Relaxed surfaces of Cs2NaTaTe4 (P-1)

Miller indices refer to the conventional cell with roughly a = 7.3 Å, b = 8.0 Å, c = 13.1 Å, alpha = 90.9°, beta = 95.0°, gamma = 112.8°. A slab's termination, or an adsorbate's site, needn't be the most stable one. Unless it was free, the lattice is the bulk crystal's, which may come from another functional.

A (01-1) slab (12 Cs, 6 Na, 6 Ta and 24 Te atoms), relaxed in r2SCAN+rVV10:
48
Lattice="7.0844 0 0 -3.1371 14.6728 0 0 0 34.6001" pbc="T T F"
Te 0.631 8.329 8.117
Cs -0.602 4.713 8.526
Cs 1.375 12.352 8.721
Te -0.066 0.686 9.177
Te 2.884 3.669 9.891
Na 3.094 8.574 9.881
Te -2.124 11.033 9.866
Ta -0.515 9.045 10.362
Ta 1.614 1.614 10.924
Na 5.103 2.042 11.204
Te 5.276 6.996 11.375
Te 0.072 14.356 11.69
Te 1.253 9.86 12.094
Cs 1.713 5.962 12.844
Cs 3.619 13.012 12.986
Te 0.349 2.399 13.078
Te 4.792 4.871 14.934
Cs -1.626 8.902 14.924
Cs 3.458 1.282 15.203
Te 0.891 11.876 15.705
Te 1.927 7.606 16.407
Te 6.99 0.114 16.538
Na 0.013 5.254 16.828
Ta 3.513 5.639 17.084
Ta 2.551 12.728 17.516
Na -1.033 13.114 17.772
Te 2.211 3.581 18.062
Te 4.138 10.762 18.193
Te 5.174 6.491 18.895
Cs 5.743 2.413 19.397
Cs 0.606 9.466 19.676
Te 1.272 13.497 19.666
Te 1.768 1.296 21.522
Cs 2.446 5.355 21.614
Cs 4.351 12.405 21.756
Te 4.811 8.508 22.506
Te 5.993 4.011 22.911
Te 0.788 11.371 23.225
Na 4.099 1.652 23.396
Ta 0.503 2.08 23.676
Ta -0.505 9.323 24.238
Te 6.317 0.026 24.709
Te 1.104 7.335 24.735
Na 2.971 9.794 24.719
Te 2.183 3.009 25.423
Cs 4.689 6.015 25.879
Cs -0.418 13.655 26.074
Te -1.651 10.039 26.483

A (011) slab (8 Cs, 4 Na, 4 Ta and 16 Te atoms), relaxed in r2SCAN+rVV10:
32
Lattice="7.0844 0 0 -1.9958 15.1321 0 0 0 28.235" pbc="T T F"
Cs -1.539 12.129 8.441
Te 1.023 0.893 8.594
Te -0.43 8.422 8.57
Cs 0.17 4.574 9.582
Te 1.79 13.22 10.154
Na 2.02 8.757 10.378
Na 6.048 0.061 10.666
Ta 2.515 0.332 10.657
Te 3.805 6.248 10.892
Ta 5.54 8.181 10.927
Te 4.12 2.336 11.132
Te 4.348 10.416 11.584
Te 0.224 7.629 12.778
Te -0.899 15.106 12.836
Cs 0.562 11.537 13.495
Cs 1.585 3.959 13.621
Cs 3.669 8.043 14.614
Cs 4.692 0.465 14.74
Te 4.158 12.028 15.399
Te 5.03 4.373 15.457
Te 0.906 1.586 16.651
Te 1.134 9.666 17.103
Ta -0.286 3.821 17.308
Te 1.449 5.754 17.343
Ta 2.739 11.67 17.578
Na -0.794 11.941 17.569
Na 3.234 3.245 17.857
Te 1.468 13.915 18.081
Cs 5.084 7.428 18.653
Te 4.232 11.109 19.641
Te 5.684 3.58 19.665
Cs 4.798 15.005 19.794
